Relaxed point defects in InGaAsP (R3m)

Each is one defect in a periodic cell, named by the atoms that it adds and removes. Nearby atoms may have rearranged, and its site needn't be the most stable one. Unless it was free, the lattice is the bulk crystal's, which may come from another functional.

One P vacancy (As12Ga12In12P11, charge +3), relaxed in r2SCAN:
47
Lattice="-8.1855 2.3629 -6.687 -2.0464 -8.2703 -6.687 -10.2318 1.1815 6.687" pbc="T T T"
As -10.213 -5.9 -10.68
Ga -10.279 -3.522 -9.957
P -4.079 -7.053 -7.627
P -14.347 -3.489 -7.634
P -10.23 -3.538 -7.611
P -6.139 -3.548 -7.603
P -8.146 -0.017 -7.627
In -12.285 -4.712 -6.763
In -8.189 -4.73 -6.749
In -4.119 -4.716 -6.67
In -14.281 -1.153 -6.666
In -10.232 -1.189 -6.72
In -6.137 -1.213 -6.67
In -16.003 -4.943 -6.519
In -8.538 2.152 -6.522
As -12.323 -4.698 -4.094
As -8.165 -4.712 -4.083
As -4.119 -4.721 -4.057
As -14.314 -1.172 -4.053
As -10.227 -1.16 -4.082
As -6.146 -1.207 -4.057
As -12.258 2.358 -4.082
As -16.386 -4.721 -3.987
As -18.423 -1.201 -3.991
Ga -10.24 -5.909 -3.826
Ga -14.309 -5.955 -3.289
Ga -6.14 -5.94 -3.306
Ga -4.106 -2.372 -3.264
Ga -16.331 -2.339 -3.26
Ga -12.244 -2.332 -3.312
Ga -8.216 -2.344 -3.306
Ga -6.138 1.129 -3.268
Ga -14.281 1.2 -3.31
Ga -10.24 1.178 -3.255
P -12.313 -2.386 -0.957
P -14.358 1.162 -0.955
P -8.147 -2.401 -0.948
P -4.072 -2.353 -0.922
P -10.238 1.178 -0.911
P -6.127 1.178 -0.923
In -8.177 -0.004 -0.072
In -12.285 -0.008 -0.041
In -4.094 -0.001 -0.032
In -10.235 -3.114 0.166
As -12.306 -0.019 2.6
As -8.184 -0.048 2.597
Ga -10.263 -1.149 3.398

One P vacancy (As12Ga12In12P11, charge -3), relaxed in r2SCAN:
47
Lattice="-8.1855 2.3629 -6.687 -2.0464 -8.2703 -6.687 -10.2318 1.1815 6.687" pbc="T T T"
As -10.217 -5.899 -10.657
Ga -10.177 -3.506 -9.938
P -6.183 -3.571 -7.676
P -3.912 -7.138 -7.562
P -14.515 -3.618 -7.603
P -10.286 -3.472 -7.574
P -8.137 0.18 -7.561
In -16.958 -4.696 -7.05
In -8.243 -4.759 -6.762
In -12.385 -4.677 -6.659
In -10.172 -1.088 -6.697
In -19.934 -4.422 -6.603
As -16.358 -4.743 -4.194
As -18.427 -1.163 -4.195
As -8.13 -4.694 -4.135
As -4.07 -4.73 -4.085
As -14.344 -1.195 -4.129
As -6.131 -1.16 -4.085
As -12.188 -4.761 -4.01
As -10.234 -1.164 -4.049
As -12.264 2.352 -4.05
Ga -16.416 -2.388 -3.359
Ga -14.304 -5.856 -3.252
Ga -6.124 -5.883 -3.272
Ga -12.318 -2.374 -3.289
Ga -8.155 -2.363 -3.271
Ga -4.076 -2.354 -3.296
Ga -14.352 1.15 -3.291
Ga -10.218 1.189 -3.211
Ga -6.078 1.21 -3.249
Ga -9.995 -5.774 -2.791
P -8.343 -2.49 -0.914
P -4.114 -2.376 -0.924
P -12.308 -2.323 -0.932
P -14.307 1.135 -0.933
P -6.101 1.098 -0.885
P -10.206 1.197 -0.856
In -10.497 -4.07 -0.369
In -14.352 -3.551 -0.078
In -6.217 -3.589 -0.087
In -16.391 -0.022 -0.078
In -8.197 -0.113 0.027
In -12.272 0.005 0.002
In -3.98 0.002 -0.011
As -12.253 0.013 2.641
As -8.167 0.097 2.678
Ga -10.174 -1.19 3.434

One P vacancy (As12Ga12In12P11, charge +1), relaxed in r2SCAN:
47
Lattice="-8.1855 2.3629 -6.687 -2.0464 -8.2703 -6.687 -10.2318 1.1815 6.687" pbc="T T T"
As -10.202 -5.882 -10.769
Ga -10.25 -3.543 -9.938
P -3.96 -7.088 -7.612
P -6.19 -3.57 -7.582
P -14.447 -3.517 -7.587
P -10.271 -3.479 -7.578
P -8.114 0.145 -7.612
In -8.267 -4.775 -6.746
In -12.344 -4.703 -6.738
In -16.569 -4.648 -6.679
In -10.172 -1.087 -6.694
As -12.317 -4.687 -4.068
As -8.178 -4.718 -4.069
As -4.11 -4.728 -4.072
As -18.439 -1.213 -4.059
As -10.224 -1.163 -4.057
As -6.155 -1.199 -4.067
As -12.263 2.364 -4.057
As -16.419 -4.726 -4.025
As -14.338 -1.188 -4.03
Ga -10.246 -5.91 -3.643
Ga -14.326 -5.924 -3.286
Ga -6.134 -5.912 -3.269
Ga -8.192 -2.355 -3.254
Ga -4.105 -2.369 -3.285
Ga -14.292 1.177 -3.252
Ga -10.204 1.201 -3.302
Ga -16.4 -2.365 -3.248
Ga -12.267 -2.326 -3.247
Ga -6.168 1.158 -3.25
P -8.252 -2.511 -0.889
P -12.231 -2.412 -0.902
P -4.073 -2.349 -0.923
P -6.12 1.109 -0.891
P -14.338 1.217 -0.902
P -10.196 1.203 -0.931
In -11.926 -6.857 -0.069
In -10.279 -3.899 -0.042
In -14.341 -3.531 -0.042
In -6.114 -3.521 0.009
In -8.213 -0.091 -0.049
In -16.384 -0.015 -0.035
In -12.248 0 -0.032
In -3.999 0.008 -0.008
As -12.29 -0.004 2.604
As -8.177 -0.047 2.623
Ga -10.249 -1.175 3.4

One P vacancy (As12Ga12In12P11, charge -1), relaxed in r2SCAN:
47
Lattice="-8.1855 2.3629 -6.687 -2.0464 -8.2703 -6.687 -10.2318 1.1815 6.687" pbc="T T T"
As -10.209 -5.858 -10.755
Ga -10.2 -3.524 -9.887
P -4.105 -7.028 -7.653
P -14.338 -3.621 -7.573
P -6.232 -3.55 -7.632
P -10.237 -3.434 -7.522
P -8.107 0.334 -7.545
In -16.75 -4.586 -7.22
In -8.256 -4.804 -6.719
In -10.139 -1.015 -6.684
In -12.241 -4.717 -6.584
As -16.445 -4.7 -4.312
As -8.132 -4.782 -4.056
As -4.053 -4.723 -4.083
As -14.316 -1.266 -4.09
As -6.169 -1.212 -4.074
As -12.268 2.34 -4.059
As -10.214 -1.167 -4.04
As -18.441 -1.128 -4.017
As -12.109 -4.828 -3.895
Ga -6.052 -5.917 -3.251
Ga -14.346 -5.844 -3.346
Ga -16.419 -2.406 -3.324
Ga -12.255 -2.404 -3.254
Ga -4.091 -2.353 -3.292
Ga -14.3 1.074 -3.279
Ga -10.199 1.208 -3.273
Ga -6.119 1.184 -3.329
Ga -8.198 -2.423 -3.243
Ga -9.953 -6.135 -3.013
P -8.357 -2.608 -0.883
P -4.101 -2.367 -0.921
P -12.301 -2.305 -0.903
P -6.153 1.095 -0.948
P -14.329 1.166 -0.93
P -10.182 1.218 -0.9
In -6.167 -3.602 -0.05
In -14.384 -3.476 -0.06
In -8.226 -0.173 -0.083
In -16.421 0.022 -0.066
In -11.996 -6.542 -0.048
In -10.535 -3.928 0.008
In -4.061 0.004 -0.018
In -12.262 0.052 -0.015
As -8.139 -0.088 2.575
As -12.276 0.029 2.623
Ga -10.211 -1.12 3.47

One P vacancy (As12Ga12In12P11, charge +2, atomic moments summing to 0.4 μB), relaxed in r2SCAN:
47
Lattice="-8.1855 2.3629 -6.687 -2.0464 -8.2703 -6.687 -10.2318 1.1815 6.687" pbc="T T T"
As -10.202 -5.891 -10.72
Ga -10.276 -3.545 -9.926
P -4.002 -7.079 -7.622
P -6.175 -3.57 -7.586
P -14.406 -3.512 -7.613
P -10.263 -3.499 -7.577
P -8.129 0.067 -7.621
In -8.242 -4.761 -6.749
In -20.334 -4.656 -6.677
In -12.326 -4.708 -6.741
In -4.128 -4.731 -6.699
In -14.294 -1.164 -6.68
In -6.157 -1.216 -6.701
In -10.2 -1.118 -6.708
In -16.304 -4.819 -6.593
As -12.323 -4.692 -4.08
As -8.175 -4.72 -4.079
As -4.117 -4.731 -4.061
As -10.225 -1.161 -4.077
As -6.155 -1.203 -4.062
As -12.259 2.358 -4.078
As -16.408 -4.73 -3.986
As -18.438 -1.211 -3.986
As -14.329 -1.185 -4.05
Ga -10.248 -5.917 -3.737
Ga -14.319 -5.939 -3.289
Ga -6.141 -5.93 -3.29
Ga -8.206 -2.354 -3.29
Ga -4.109 -2.374 -3.284
Ga -12.257 -2.326 -3.291
Ga -14.284 1.18 -3.29
Ga -10.226 1.187 -3.298
Ga -16.362 -2.36 -3.244
Ga -6.161 1.142 -3.241
P -12.312 -2.371 -0.941
P -8.196 -2.445 -0.926
P -4.077 -2.357 -0.93
P -6.111 1.131 -0.894
P -14.35 1.157 -0.941
P -10.203 1.198 -0.936
In -8.191 -0.046 -0.056
In -12.25 0.018 -0.033
In -4.02 -0.008 -0.022
In -10.277 -3.427 0.097
As -8.18 -0.054 2.606
As -12.298 -0.012 2.598
Ga -10.256 -1.16 3.399

One P vacancy (As12Ga12In12P11, charge -2, atomic moments summing to 0.6 μB), relaxed in r2SCAN:
47
Lattice="-8.1855 2.3629 -6.687 -2.0464 -8.2703 -6.687 -10.2318 1.1815 6.687" pbc="T T T"
As -10.194 -5.873 -10.713
Ga -10.192 -3.511 -9.913
P -3.968 -7.096 -7.592
P -14.461 -3.625 -7.591
P -6.211 -3.569 -7.642
P -8.116 0.251 -7.553
P -10.267 -3.453 -7.548
In -16.896 -4.658 -7.108
In -8.26 -4.787 -6.738
In -10.154 -1.051 -6.693
In -12.333 -4.689 -6.637
As -16.39 -4.731 -4.227
As -8.143 -4.737 -4.09
As -4.069 -4.728 -4.079
As -14.338 -1.225 -4.111
As -6.146 -1.188 -4.081
As -18.433 -1.147 -4.107
As -12.263 2.345 -4.059
As -12.162 -4.781 -3.968
As -10.225 -1.161 -4.048
Ga -14.317 -5.851 -3.283
Ga -6.101 -5.903 -3.262
Ga -16.418 -2.401 -3.331
Ga -12.293 -2.38 -3.277
Ga -8.177 -2.389 -3.265
Ga -4.08 -2.354 -3.294
Ga -14.328 1.118 -3.287
Ga -10.202 1.204 -3.251
Ga -6.092 1.193 -3.282
Ga -10.014 -5.956 -2.917
P -8.349 -2.543 -0.907
P -4.11 -2.375 -0.922
P -12.315 -2.302 -0.922
P -14.314 1.146 -0.934
P -6.116 1.091 -0.911
P -10.185 1.212 -0.886
In -10.516 -3.97 -0.172
In -6.197 -3.602 -0.07
In -14.365 -3.523 -0.066
In -16.399 -0.006 -0.073
In -11.803 -6.665 0.003
In -8.207 -0.141 -0.029
In -12.262 0.035 -0.01
In -4.002 0.001 -0.016
As -12.259 0.022 2.632
As -8.157 0.01 2.623
Ga -10.192 -1.161 3.453

One P vacancy (As12Ga12In12P11, charge -4, atomic moments summing to 0.6 μB), relaxed in r2SCAN:
47
Lattice="-8.1855 2.3629 -6.687 -2.0464 -8.2703 -6.687 -10.2318 1.1815 6.687" pbc="T T T"
As -10.24 -5.912 -10.742
Ga -10.175 -3.543 -9.951
P -3.987 -7.143 -7.569
P -14.441 -3.597 -7.614
P -10.258 -3.527 -7.583
P -6.125 -3.535 -7.638
P -8.179 0.116 -7.57
In -16.946 -4.51 -7.011
In -12.364 -4.702 -6.67
In -8.182 -4.724 -6.72
In -10.196 -1.142 -6.704
As -16.368 -4.728 -4.166
As -18.422 -1.178 -4.168
As -8.174 -4.72 -4.096
As -4.061 -4.728 -4.089
As -14.328 -1.183 -4.097
As -10.236 -1.184 -4.051
As -6.124 -1.151 -4.088
As -12.282 2.358 -4.051
As -12.223 -4.774 -4.03
Ga -14.338 -5.857 -3.251
Ga -6.123 -5.868 -3.278
Ga -16.405 -2.379 -3.319
Ga -12.309 -2.402 -3.261
Ga -8.141 -2.369 -3.276
Ga -4.07 -2.349 -3.3
Ga -14.374 1.175 -3.26
Ga -6.108 1.233 -3.263
Ga -10.218 1.188 -3.23
Ga -10.108 -5.835 -2.727
P -12.207 -2.395 -0.904
P -8.286 -2.437 -0.925
P -4.106 -2.372 -0.925
P -6.134 1.149 -0.895
P -10.236 1.176 -0.871
P -14.312 1.257 -0.903
In -10.329 -4.154 -0.328
In -11.802 -6.816 -0.073
In -14.295 -3.558 -0.08
In -6.197 -3.579 -0.075
In -16.365 0.035 -0.08
In -8.204 -0.087 0.019
In -12.327 -0.031 -0.042
In -4.038 0.008 -0.018
As -12.258 0.012 2.622
As -8.2 0.072 2.659
Ga -10.195 -1.219 3.434

One As vacancy (As11Ga12In12P12, charge +3), relaxed in r2SCAN:
47
Lattice="-8.1855 2.3629 -6.687 -2.0464 -8.2703 -6.687 -10.2318 1.1815 6.687" pbc="T T T"
Ga -10.226 -3.007 -9.798
P -4.161 -7.041 -7.615
P -10.23 -3.577 -7.584
P -14.347 -3.533 -7.595
P -6.113 -3.527 -7.591
P -8.181 -0.074 -7.612
In -16.374 -4.755 -6.737
In -12.329 -4.71 -6.72
In -8.135 -4.699 -6.717
In -10.269 -1.179 -6.71
As -16.331 -4.679 -4.097
As -12.26 -4.736 -4.084
As -8.166 -4.715 -4.088
As -4.135 -4.707 -4.093
As -10.235 -1.26 -4.085
As -18.359 -1.165 -4.097
As -14.328 -1.185 -4.076
As -6.142 -1.227 -4.093
As -12.348 2.398 -4.086
Ga -14.299 -5.896 -3.306
Ga -10.198 -5.886 -3.318
Ga -12.317 -2.396 -3.281
Ga -4.077 -2.355 -3.285
Ga -14.375 1.164 -3.284
Ga -6.152 -5.889 -3.236
Ga -8.173 -2.382 -3.238
Ga -16.34 -2.342 -3.234
Ga -10.702 0.91 -3.136
Ga -5.672 0.92 -3.112
P -10.198 -5.888 -0.939
P -8.183 -2.39 -0.911
P -4.105 -2.373 -0.937
P -12.262 -2.338 -0.934
P -14.297 1.182 -0.936
P -10.211 1.194 -0.918
P -6.168 1.198 -0.898
In -10.255 -3.532 -0.051
In -14.282 -3.5 -0.04
In -6.143 -3.548 -0.014
In -8.2 -0.054 -0.033
In -16.317 0.02 -0.04
In -12.273 0.004 0.001
In -4.111 -0.038 -0.025
As -12.273 0.005 2.629
As -8.187 0.023 2.602
Ga -10.21 -1.16 3.384
In -10.257 1.174 6.122

One As vacancy (As11Ga12In12P12, charge -3), loosely relaxed in r2SCAN:
47
Lattice="-8.1855 2.3629 -6.687 -2.0464 -8.2703 -6.687 -10.2318 1.1815 6.687" pbc="T T T"
In -9.987 -5.761 -12.718
Ga -10.458 -4.011 -10.325
P -10.258 -3.592 -7.811
P -6.16 -3.558 -7.654
P -14.302 -3.547 -7.644
P -3.95 -7.168 -7.495
P -8.181 0.166 -7.494
In -8.246 -4.76 -6.8
In -10.191 -1.23 -6.762
In -4.128 -4.756 -6.737
In -16.337 -4.707 -6.678
In -12.241 -4.719 -6.7
In -6.182 -1.197 -6.74
As -8.22 -4.743 -4.128
As -4.132 -4.713 -4.098
As -14.323 -1.18 -4.071
As -6.148 -1.221 -4.101
As -10.204 -1.065 -4.088
As -12.164 2.333 -4.086
As -16.462 -4.783 -4.033
As -12.292 -4.688 -4.046
As -18.513 -1.228 -4.033
Ga -6.656 1.219 -3.631
Ga -10.25 -5.916 -3.272
Ga -6.162 -5.926 -3.348
Ga -16.417 -2.387 -3.334
Ga -8.216 -2.368 -3.349
Ga -4.124 -2.379 -3.279
Ga -12.215 -2.302 -3.279
Ga -14.241 1.206 -3.278
Ga -14.341 -5.894 -3.193
Ga -9.676 1.507 -3.226
P -6.191 1.183 -1.122
P -8.177 -2.341 -0.957
P -10.209 -5.895 -0.905
P -12.278 -2.359 -0.908
P -4.084 -2.36 -0.922
P -14.32 1.179 -0.907
P -10.245 1.173 -0.853
In -4.114 0.054 -0.074
In -10.198 -3.526 0.009
In -6.14 -3.544 -0.043
In -12.284 -0.005 0.032
In -8.161 0.03 -0.012
As -8.157 -0.029 2.642
As -12.282 -0.002 2.674
Ga -10.226 -1.198 3.494

One As vacancy (As11Ga12In12P12, charge +1), loosely relaxed in r2SCAN:
47
Lattice="-8.1855 2.3629 -6.687 -2.0464 -8.2703 -6.687 -10.2318 1.1815 6.687" pbc="T T T"
Ga -10.244 -3.097 -9.888
P -10.251 -3.586 -7.637
P -6.146 -3.55 -7.593
P -14.349 -3.545 -7.63
P -4.01 -7.15 -7.544
P -8.202 0.105 -7.543
In -16.416 -4.708 -6.751
In -10.216 -1.182 -6.776
In -12.326 -4.753 -6.739
In -8.189 -4.728 -6.703
In -8.335 2.278 -6.027
As -16.285 -4.712 -4.077
As -12.261 -4.72 -4.089
As -4.156 -4.692 -4.134
As -6.145 -1.254 -4.138
As -14.341 -1.189 -4.101
As -10.234 -1.209 -4.136
As -18.366 -1.114 -4.082
As -12.305 2.375 -4.138
As -8.237 -4.755 -4.045
Ga -10.234 1.182 -3.488
Ga -6.166 -5.912 -3.291
Ga -12.299 -2.357 -3.299
Ga -8.204 -2.382 -3.289
Ga -4.068 -2.346 -3.324
Ga -14.336 1.165 -3.297
Ga -14.237 -5.945 -3.226
Ga -10.289 -5.94 -3.171
Ga -16.38 -2.366 -3.249
Ga -5.758 0.946 -3.203
P -10.172 1.214 -1.095
P -4.093 -2.363 -0.974
P -12.26 -2.348 -0.951
P -6.181 1.186 -0.951
P -8.201 -2.387 -0.941
P -14.306 1.193 -0.949
P -10.396 -6.006 -0.766
In -14.309 -3.569 -0.104
In -10.243 -3.595 -0.065
In -6.135 -3.542 -0.063
In -16.388 0.026 -0.109
In -12.23 0.03 -0.117
In -8.23 -0.029 -0.054
In -4.083 0.014 -0.09
As -12.25 0.017 2.557
As -8.177 0.014 2.596
Ga -10.222 -1.088 3.463

One As vacancy (As11Ga12In12P12, charge -1), loosely relaxed in r2SCAN:
47
Lattice="-8.1855 2.3629 -6.687 -2.0464 -8.2703 -6.687 -10.2318 1.1815 6.687" pbc="T T T"
In -9.989 -5.776 -12.339
Ga -10.305 -3.703 -10.316
P -10.229 -3.588 -7.832
P -6.152 -3.555 -7.639
P -14.312 -3.53 -7.637
P -3.866 -7.214 -7.445
P -8.179 0.257 -7.444
In -10.163 -1.203 -6.878
In -8.233 -4.752 -6.78
In -16.337 -4.705 -6.684
In -12.24 -4.674 -6.746
As -10.213 -1.246 -4.165
As -12.334 2.42 -4.167
As -8.239 -4.755 -4.079
As -12.258 -4.727 -4.072
As -4.124 -4.672 -4.123
As -14.326 -1.181 -4.086
As -6.11 -1.237 -4.126
As -16.319 -4.759 -4.036
As -18.425 -1.125 -4.036
Ga -6.302 1.198 -3.632
Ga -6.132 -5.847 -3.311
Ga -16.405 -2.382 -3.308
Ga -12.291 -2.368 -3.278
Ga -8.136 -2.383 -3.311
Ga -4.1 -2.367 -3.307
Ga -14.342 1.176 -3.281
Ga -14.263 -5.931 -3.154
Ga -10.266 -5.928 -3.159
Ga -10.576 0.992 -3.243
P -6.176 1.208 -1.147
P -8.172 -2.36 -0.95
P -4.076 -2.353 -0.952
P -10.203 1.201 -0.952
P -12.267 -2.36 -0.923
P -14.32 1.193 -0.926
P -10.286 -5.941 -0.748
In -4.076 0.071 -0.192
In -14.35 -3.598 -0.075
In -6.118 -3.529 -0.05
In -16.429 0 -0.078
In -8.125 0.009 -0.064
In -10.201 -3.529 0.005
In -12.284 -0.001 -0.019
As -12.259 0.01 2.634
As -8.181 0.019 2.612
Ga -10.222 -1.121 3.531

One As vacancy (As11Ga12In12P12, charge +2, atomic moments summing to 0.4 μB), relaxed in r2SCAN:
47
Lattice="-8.1855 2.3629 -6.687 -2.0464 -8.2703 -6.687 -10.2318 1.1815 6.687" pbc="T T T"
Ga -10.229 -3.058 -9.858
P -4.076 -7.096 -7.584
P -10.238 -3.585 -7.62
P -14.344 -3.532 -7.615
P -6.123 -3.535 -7.602
P -8.184 0.02 -7.584
In -10.233 -1.18 -6.759
In -16.389 -4.725 -6.746
In -12.327 -4.721 -6.729
In -8.154 -4.71 -6.719
In -8.209 2.351 -6.561
As -16.3 -4.696 -4.093
As -12.261 -4.738 -4.091
As -8.196 -4.733 -4.077
As -4.142 -4.693 -4.12
As -10.233 -1.26 -4.121
As -14.33 -1.184 -4.084
As -6.139 -1.24 -4.12
As -18.358 -1.132 -4.095
As -12.348 2.403 -4.122
Ga -14.264 -5.925 -3.26
Ga -10.239 -5.912 -3.261
Ga -6.151 -5.887 -3.263
Ga -12.31 -2.389 -3.288
Ga -8.176 -2.384 -3.263
Ga -4.067 -2.346 -3.298
Ga -14.366 1.167 -3.29
Ga -16.358 -2.353 -3.25
Ga -5.722 0.945 -3.177
Ga -10.608 0.966 -3.234
P -4.096 -2.366 -0.951
P -10.213 1.193 -0.966
P -10.272 -5.934 -0.888
P -8.185 -2.388 -0.927
P -12.259 -2.35 -0.942
P -14.307 1.191 -0.944
P -6.177 1.195 -0.937
In -10.241 -3.565 -0.06
In -14.299 -3.538 -0.077
In -16.356 0.02 -0.077
In -4.092 -0.003 -0.073
In -6.134 -3.542 -0.033
In -12.278 0.002 -0.041
In -8.207 -0.045 -0.045
As -12.264 0.011 2.6
As -8.19 0.021 2.595
Ga -10.22 -1.116 3.428

One As vacancy (As11Ga12In12P12, charge -2, atomic moments summing to 0.6 μB), loosely relaxed in r2SCAN:
47
Lattice="-8.1855 2.3629 -6.687 -2.0464 -8.2703 -6.687 -10.2318 1.1815 6.687" pbc="T T T"
In -10.153 -5.863 -12.028
Ga -10.269 -3.656 -10.273
P -10.235 -3.581 -7.808
P -6.153 -3.554 -7.624
P -14.325 -3.545 -7.638
P -3.841 -7.246 -7.427
P -8.198 0.297 -7.43
In -8.238 -4.757 -6.769
In -12.247 -4.728 -6.764
In -10.159 -1.204 -6.845
In -16.388 -4.691 -6.694
As -10.243 -1.238 -4.161
As -12.339 2.389 -4.162
As -8.238 -4.756 -4.065
As -12.259 -4.749 -4.077
As -4.123 -4.683 -4.12
As -14.326 -1.182 -4.089
As -6.121 -1.23 -4.124
As -16.292 -4.757 -4.034
As -18.405 -1.101 -4.036
Ga -6.252 1.205 -3.589
Ga -10.207 1.203 -3.532
Ga -6.138 -5.888 -3.325
Ga -16.396 -2.377 -3.298
Ga -12.279 -2.379 -3.293
Ga -8.173 -2.369 -3.328
Ga -4.104 -2.367 -3.319
Ga -14.343 1.189 -3.295
Ga -14.25 -5.946 -3.143
Ga -10.268 -5.93 -3.121
P -10.193 1.205 -1.089
P -6.172 1.198 -1.123
P -8.189 -2.363 -0.954
P -4.074 -2.352 -0.957
P -12.269 -2.372 -0.93
P -14.329 1.195 -0.932
P -10.407 -6.011 -0.699
In -4.075 0.074 -0.157
In -14.346 -3.621 -0.077
In -6.123 -3.533 -0.063
In -16.451 0.02 -0.081
In -12.243 0.022 -0.094
In -8.174 0.028 -0.08
In -10.21 -3.58 -0.009
As -12.26 0.012 2.599
As -8.201 0.027 2.608
Ga -10.231 -1.1 3.542

One As vacancy (As11Ga12In12P12, charge -4, atomic moments summing to 0.6 μB), relaxed in r2SCAN:
47
Lattice="-8.1855 2.3629 -6.687 -2.0464 -8.2703 -6.687 -10.2318 1.1815 6.687" pbc="T T T"
In -10.133 -5.848 -12.814
Ga -10.318 -4.225 -10.244
P -10.233 -3.586 -7.745
P -4.002 -7.153 -7.557
P -14.3 -3.549 -7.632
P -6.139 -3.546 -7.632
P -8.194 0.112 -7.557
In -4.118 -4.77 -6.698
In -16.36 -4.695 -6.679
In -12.231 -4.732 -6.703
In -8.222 -4.747 -6.744
In -10.205 -1.234 -6.746
In -6.189 -1.182 -6.701
As -4.022 -4.794 -4.058
As -12.286 -4.713 -4.052
As -8.174 -4.718 -4.085
As -14.306 -1.169 -4.067
As -10.213 -1.077 -4.078
As -6.164 -1.084 -4.061
As -12.179 2.33 -4.076
As -16.467 -4.759 -4.04
As -18.494 -1.245 -4.041
Ga -6.776 1.448 -3.555
Ga -10.222 -5.897 -3.26
Ga -6.109 -5.926 -3.341
Ga -16.388 -2.372 -3.33
Ga -4.171 -2.406 -3.33
Ga -12.213 -2.325 -3.285
Ga -8.188 -2.325 -3.343
Ga -14.261 1.221 -3.285
Ga -9.67 1.503 -3.334
Ga -14.367 -5.892 -3.239
P -6.175 1.202 -1.059
P -10.251 -5.92 -0.906
P -12.276 -2.369 -0.911
P -4.082 -2.357 -0.944
P -8.178 -2.338 -0.947
P -14.328 1.186 -0.911
P -10.237 1.178 -0.916
In -4.125 0.048 -0.056
In -10.199 -3.552 0.007
In -6.129 -3.537 -0.043
In -12.27 0.004 0.002
In -8.168 0.045 -0.015
As -12.298 -0.012 2.648
As -8.178 -0.007 2.638
Ga -10.238 -1.224 3.448

One Ga vacancy (As12Ga11In12P12, charge -3), relaxed in r2SCAN:
47
Lattice="-8.1855 2.3629 -6.687 -2.0464 -8.2703 -6.687 -10.2318 1.1815 6.687" pbc="T T T"
As -10.256 -5.925 -10.751
Ga -10.204 -3.56 -9.936
P -4.077 -7.111 -7.624
P -14.326 -3.561 -7.636
P -10.233 -3.581 -7.577
P -6.126 -3.543 -7.624
P -8.192 0.015 -7.623
In -16.468 -4.655 -6.738
In -10.22 -1.199 -6.704
In -12.323 -4.731 -6.6
In -8.153 -4.713 -6.595
As -16.367 -4.732 -4.07
As -4.059 -4.738 -4.07
As -18.417 -1.182 -4.071
As -14.304 -1.173 -4.073
As -10.233 -1.224 -4.056
As -6.13 -1.153 -4.069
As -12.312 2.379 -4.057
As -12.1 -4.883 -3.996
As -8.317 -4.806 -4
Ga -14.251 -5.849 -3.33
Ga -6.19 -5.825 -3.328
Ga -12.301 -2.502 -3.337
Ga -8.138 -2.454 -3.328
Ga -16.356 -2.359 -3.305
Ga -4.075 -2.356 -3.298
Ga -14.453 1.227 -3.338
Ga -10.27 1.156 -3.278
Ga -6.136 1.207 -3.25
P -10.234 -5.914 -1.145
P -12.247 -2.384 -0.946
P -8.196 -2.365 -0.949
P -4.092 -2.368 -0.926
P -14.323 1.212 -0.946
P -10.225 1.18 -0.919
P -6.167 1.19 -0.891
In -10.216 -3.672 -0.052
In -12.174 -7.035 -0.046
In -14.302 -3.556 -0.043
In -6.165 -3.565 -0.032
In -16.364 0.017 -0.042
In -12.29 -0.011 -0.048
In -4.096 0.011 -0.018
In -8.208 -0.045 0.086
As -12.266 0.004 2.614
As -8.23 0.226 2.689
Ga -10.142 -1.154 3.358

One In vacancy (As12Ga12In11P12, charge -3), relaxed in r2SCAN:
47
Lattice="-8.1855 2.3629 -6.687 -2.0464 -8.2703 -6.687 -10.2318 1.1815 6.687" pbc="T T T"
As -10.228 -5.907 -11.001
Ga -10.209 -3.673 -9.968
P -14.331 -3.565 -7.611
P -10.219 -3.504 -7.594
P -6.107 -3.529 -7.596
P -3.796 -7.3 -7.54
P -8.217 0.36 -7.54
In -16.485 -4.661 -6.752
In -10.118 -1.087 -6.777
In -12.262 -4.716 -6.693
In -8.173 -4.721 -6.727
As -4.058 -4.757 -4.1
As -16.382 -4.743 -4.074
As -12.278 -4.745 -4.05
As -8.179 -4.724 -4.068
As -18.436 -1.183 -4.073
As -14.325 -1.183 -4.065
As -10.229 -1.142 -4.084
As -6.149 -1.137 -4.099
As -12.242 2.344 -4.084
Ga -6.11 -5.912 -3.298
Ga -16.397 -2.379 -3.272
Ga -12.251 -2.366 -3.277
Ga -4.119 -2.378 -3.31
Ga -8.175 -2.338 -3.298
Ga -14.314 1.204 -3.278
Ga -10.106 1.253 -3.276
Ga -6.239 1.263 -3.281
Ga -14.344 -5.915 -3.162
Ga -10.209 -5.895 -3.153
P -12.276 -2.395 -0.915
P -8.204 -2.363 -0.924
P -4.093 -2.365 -0.937
P -14.348 1.194 -0.915
P -10.242 1.174 -0.898
P -6.097 1.168 -0.907
P -10.465 -6.046 -0.845
In -14.324 -3.724 -0.104
In -10.23 -3.681 -0.064
In -3.954 0.048 -0.09
In -16.524 0.086 -0.104
In -6.14 -3.548 -0.04
In -12.314 -0.024 -0.022
In -8.169 0.005 -0.007
As -12.289 -0.006 2.619
As -8.201 0.009 2.636
Ga -10.248 -1.194 3.524

One interstitial P atom (As12Ga12In12P13, charge +1), loosely relaxed in r2SCAN:
49
Lattice="-8.1855 2.3629 -6.687 -2.0464 -8.2703 -6.687 -10.2318 1.1815 6.687" pbc="T T T"
As -10.241 -5.965 -10.815
Ga -10.19 -3.669 -9.935
P -4.06 -7.092 -7.579
P -10.211 -3.58 -7.575
P -14.309 -3.515 -7.586
P -8.181 -0.055 -7.615
P -6.106 -3.541 -7.529
In -12.294 -4.734 -6.76
In -8.173 -4.736 -6.661
In -10.23 -1.206 -6.693
In -14.277 -1.174 -6.648
In -16.276 -4.748 -6.52
As -12.503 -4.695 -4.122
As -10.229 -1.205 -4.057
As -12.28 2.413 -4.063
As -3.925 -4.717 -4.049
As -7.821 -4.477 -4.026
As -18.415 -1.35 -4.043
As -14.298 -1.137 -4.006
As -6.082 -1.109 -4.042
As -16.402 -4.708 -3.931
Ga -10.888 -6.38 -3.704
Ga -5.905 -5.868 -3.255
Ga -4.087 -2.361 -3.252
Ga -10.261 1.169 -3.324
Ga -14.425 -5.959 -3.224
Ga -16.303 -2.338 -3.196
Ga -12.251 -2.345 -3.235
Ga -8.12 -2.189 -3.223
Ga -6.169 1.217 -3.213
Ga -14.35 1.296 -3.233
P -8.876 -6.099 -2.758
P -10.241 1.18 -0.961
P -10.036 -5.834 -0.874
P -12.249 -2.364 -0.898
P -8.13 -2.374 -0.906
P -4.068 -2.362 -0.901
P -14.327 1.226 -0.88
P -6.144 1.177 -0.854
In -8.22 -0.026 -0.094
In -14.283 -3.551 0.009
In -10.193 -3.469 0.022
In -16.351 0.009 0.009
In -12.286 0.007 -0.032
In -4.071 -0.009 -0.006
As -8.406 -0.414 2.5
As -12.309 -0.021 2.621
Ga -10.418 -1.415 3.426
In -10.172 1.155 6.556
